Relaxed structures: VCr2AlB4

One point defect at a time was put into VCr2AlB4: Al vacancy; O interstitial; N interstitial. The perfect cell has 32 atoms. Its lattice was held, and the atoms relaxed.

VCr2AlB4 (Pmmm), relaxed in r2SCAN+rVV10:
{"group": "Pmmm", "cell": {"a": 2.932, "b": 2.937, "c": 8.057}, "sites": [["Al", "1g", 0, 0.5, 0.5], ["B", "2r", 0, 0.5, 0.224], ["B", "2t", 0.5, 0.5, 0.1084], ["Cr", "2s", 0.5, 0, 0.2991], ["V", "1a", 0, 0, 0]]}

A neutral Al vacancy in VCr2AlB4 (Pmmm), 32-atom cell, relaxed in r2SCAN:
{"group": "Fmmm", "cell": {"a": 5.872, "b": 11.769, "c": 16.137}, "sites": [["Al", "4a", 0, 0, 0], ["Al", "8h", 0, 0.249, 0], ["B", "8i", 0, 0, 0.1374], ["B", "8i", 0, 0, 0.3655], ["B", "16j", 0.25, 0.25, 0.1956], ["B", "16m", 0, 0.2493, 0.1376], ["B", "16n", 0.2489, 0, 0.3045], ["Cr", "32p", 0.2486, 0.1247, 0.3988], ["V", "16m", 0, 0.1248, 0.2496]]}

A neutral Al vacancy in VCr2AlB4 (Pmmm), 32-atom cell, relaxed in PBEsol:
{"group": "Fmmm", "cell": {"a": 5.862, "b": 11.709, "c": 16.112}, "sites": [["Al", "4a", 0, 0, 0], ["Al", "8h", 0, 0.2498, 0.5], ["B", "8i", 0, 0, 0.1376], ["B", "8i", 0, 0, 0.3651], ["B", "16j", 0.25, 0.25, 0.1957], ["B", "16m", 0, 0.2496, 0.1379], ["B", "16n", 0.2489, 0, 0.3045], ["Cr", "32p", 0.2489, 0.1248, 0.399], ["V", "16m", 0, 0.1248, 0.2497]]}

A neutral Al vacancy in VCr2AlB4 (Pmmm), 32-atom cell, relaxed in r2SCAN+rVV10:
{"group": "Fmmm", "cell": {"a": 5.864, "b": 11.749, "c": 16.113}, "sites": [["Al", "4b", 0, 0, 0.5], ["Al", "8h", 0, 0.2491, 0.5], ["B", "8i", 0, 0, 0.1342], ["B", "8i", 0, 0, 0.3627], ["B", "16j", 0.25, 0.25, 0.1956], ["B", "16m", 0, 0.2493, 0.3625], ["B", "16n", 0.2488, 0, 0.1955], ["Cr", "32p", 0.2486, 0.1247, 0.101], ["V", "16m", 0, 0.1248, 0.2504]]}

A neutral O interstitial in VCr2AlB4 (Pmmm), 32-atom cell, relaxed in r2SCAN:
{"group": "Fmmm", "cell": {"a": 5.872, "b": 11.769, "c": 16.137}, "sites": [["Al", "16o", 0.2463, 0.1264, 0], ["B", "16m", 0, 0.1256, 0.1951], ["B", "16m", 0, 0.1277, 0.302], ["B", "32p", 0.2499, 0.1262, 0.1386], ["Cr", "8i", 0, 0, 0.1006], ["Cr", "8i", 0, 0, 0.3875], ["Cr", "16m", 0, 0.2489, 0.3992], ["O", "4b", 0, 0, 0.5], ["V", "8d", 0.25, 0, 0.25], ["V", "8f", 0.25, 0.25, 0.25]]}

A neutral O interstitial in VCr2AlB4 (Pmmm), 32-atom cell, relaxed in PBEsol:
{"group": "Fmmm", "cell": {"a": 5.862, "b": 11.709, "c": 16.112}, "sites": [["Al", "16o", 0.2456, 0.1269, 0], ["B", "16m", 0, 0.1255, 0.1951], ["B", "16m", 0, 0.1277, 0.3019], ["B", "32p", 0.25, 0.1261, 0.3611], ["Cr", "8i", 0, 0, 0.1003], ["Cr", "8i", 0, 0, 0.3881], ["Cr", "16m", 0, 0.2491, 0.3993], ["O", "4b", 0, 0, 0.5], ["V", "8d", 0.25, 0, 0.25], ["V", "8f", 0.25, 0.25, 0.25]]}

A neutral O interstitial in VCr2AlB4 (Pmmm), 32-atom cell, relaxed in r2SCAN+rVV10:
{"group": "Fmmm", "cell": {"a": 5.864, "b": 11.749, "c": 16.113}, "sites": [["Al", "16o", 0.2463, 0.1264, 0], ["B", "16m", 0, 0.1256, 0.1951], ["B", "16m", 0, 0.1277, 0.302], ["B", "32p", 0.2499, 0.1262, 0.1385], ["Cr", "8i", 0, 0, 0.1004], ["Cr", "8i", 0, 0, 0.3876], ["Cr", "16m", 0, 0.2489, 0.3993], ["O", "4b", 0, 0, 0.5], ["V", "8d", 0.25, 0, 0.25], ["V", "8f", 0.25, 0.25, 0.25]]}

A neutral N interstitial in VCr2AlB4 (Pmmm), 32-atom cell, relaxed in r2SCAN:
{"group": "Fmmm", "cell": {"a": 5.872, "b": 11.769, "c": 16.137}, "sites": [["Al", "16o", 0.2462, 0.1261, 0], ["B", "16m", 0, 0.1253, 0.1954], ["B", "16m", 0, 0.128, 0.3024], ["B", "32p", 0.2499, 0.1261, 0.361], ["Cr", "8i", 0, 0, 0.101], ["Cr", "8i", 0, 0, 0.392], ["Cr", "16m", 0, 0.2499, 0.1008], ["N", "4b", 0, 0, 0.5], ["V", "8d", 0.25, 0, 0.25], ["V", "8f", 0.25, 0.25, 0.25]]}

A neutral N interstitial in VCr2AlB4 (Pmmm), 32-atom cell, relaxed in PBEsol:
{"group": "Fmmm", "cell": {"a": 5.862, "b": 11.709, "c": 16.112}, "sites": [["Al", "16o", 0.2464, 0.1263, 0], ["B", "16m", 0, 0.1253, 0.1955], ["B", "16m", 0, 0.128, 0.3024], ["B", "32p", 0.2498, 0.1261, 0.3607], ["Cr", "8i", 0, 0, 0.1009], ["Cr", "8i", 0, 0, 0.392], ["Cr", "16m", 0, 0.2497, 0.1006], ["N", "4b", 0, 0, 0.5], ["V", "8d", 0.25, 0, 0.25], ["V", "8f", 0.25, 0.25, 0.25]]}

A neutral N interstitial in VCr2AlB4 (Pmmm), 32-atom cell, relaxed in r2SCAN+rVV10:
{"group": "Fmmm", "cell": {"a": 5.864, "b": 11.749, "c": 16.113}, "sites": [["Al", "16o", 0.2462, 0.1261, 0], ["B", "16m", 0, 0.1253, 0.1954], ["B", "16m", 0, 0.128, 0.3024], ["B", "32p", 0.2499, 0.1261, 0.361], ["Cr", "8i", 0, 0, 0.1009], ["Cr", "8i", 0, 0, 0.3919], ["Cr", "16m", 0, 0.2499, 0.1006], ["N", "4b", 0, 0, 0.5], ["V", "8d", 0.25, 0, 0.25], ["V", "8f", 0.25, 0.25, 0.25]]}
